Relaxed crystal structures

LiAgBeSiTe4 (I-4), relaxed in r2SCAN+rVV10:
{"group": "I-4", "cell": {"a": 6.233, "c": 11.202}, "sites": [["Ag", "2a", 0, 0, 0], ["Li", "2c", 0, 0.5, 0.25], ["Si", "2b", 0, 0, 0.5], ["Be", "2d", 0, 0.5, 0.75], ["Te", "8g", 0.2498, 0.2146, 0.3678]]}

LiAgBeSiTe4 (I-4), relaxed in r2SCAN+rVV10:
{"group": "I-4", "cell": {"a": 5.789, "c": 12.984}, "sites": [["Be", "2a", 0, 0, 0], ["Li", "2c", 0, 0.5, 0.25], ["Si", "2b", 0, 0, 0.5], ["Ag", "2d", 0, 0.5, 0.75], ["Te", "8g", 0.2481, 0.26, 0.3875]]}

AgMgBeAlTe4 (I-4), relaxed in r2SCAN+rVV10:
{"group": "I-4", "cell": {"a": 6.003, "c": 12.79}, "sites": [["Be", "2a", 0, 0, 0], ["Ag", "2c", 0, 0.5, 0.25], ["Al", "2b", 0, 0, 0.5], ["Mg", "2d", 0, 0.5, 0.75], ["Te", "8g", 0.2617, 0.2618, 0.3877]]}

AgBe3AlTe5 (P1), relaxed in r2SCAN+rVV10:
{"group": "P1", "cell": {"a": 7.151, "b": 7.198, "c": 5.902, "alpha": 65.89, "beta": 65.69, "gamma": 80.51}, "sites": [["Ag", "1a", 0, 0, 0], ["Al", "1a", 0.4121, 0.206, 0.1788], ["Be", "1a", 0.803, 0.4165, 0.3923], ["Be", "1a", 0.2033, 0.6013, 0.5925], ["Be", "1a", 0.6063, 0.7963, 0.7836], ["Te", "1a", 0.0957, 0.3337, 0.0432], ["Te", "1a", 0.5086, 0.5189, 0.2421], ["Te", "1a", 0.8998, 0.6794, 0.4816], ["Te", "1a", 0.3232, 0.8843, 0.6263], ["Te", "1a", 0.6976, 0.1055, 0.7971]]}

AgMgBe2AlTe5 (P1), relaxed in r2SCAN+rVV10:
{"group": "P1", "cell": {"a": 7.423, "b": 7.317, "c": 6.083, "alpha": 65.33, "beta": 65.85, "gamma": 79.51}, "sites": [["Ag", "1a", 0, 0, 0], ["Al", "1a", 0.3986, 0.2155, 0.1836], ["Mg", "1a", 0.7993, 0.4369, 0.3872], ["Be", "1a", 0.2018, 0.6256, 0.5901], ["Be", "1a", 0.5926, 0.8137, 0.7931], ["Te", "1a", 0.1127, 0.339, 0.0085], ["Te", "1a", 0.4743, 0.5368, 0.2327], ["Te", "1a", 0.8987, 0.7191, 0.5019], ["Te", "1a", 0.3206, 0.9002, 0.6277], ["Te", "1a", 0.6835, 0.0966, 0.841]]}

AgMgBe2AlTe5 (C2), relaxed in r2SCAN+rVV10:
{"group": "C2", "cell": {"a": 6.06, "b": 29.682, "c": 6.112, "beta": 89.93}, "sites": [["Ag", "2a", 0, 0, 0], ["Al", "2b", 0, 0.4995, 0.5], ["Mg", "2a", 0, 0.6034, 0], ["Be", "2b", 0, 0.1019, 0.5], ["Ag", "2b", 0, 0.7041, 0.5], ["Al", "2a", 0, 0.2061, 0], ["Mg", "2b", 0, 0.3068, 0.5], ["Be", "2a", 0, 0.8091, 0], ["Be", "2a", 0, 0.401, 0], ["Be", "2b", 0, 0.903, 0.5], ["Te", "4c", 0.7594, 0.0533, 0.2801], ["Te", "4c", 0.2147, 0.1519, 0.262], ["Te", "4c", 0.7325, 0.2587, 0.2193], ["Te", "4c", 0.2738, 0.3581, 0.2344], ["Te", "4c", 0.7621, 0.4457, 0.2545]]}
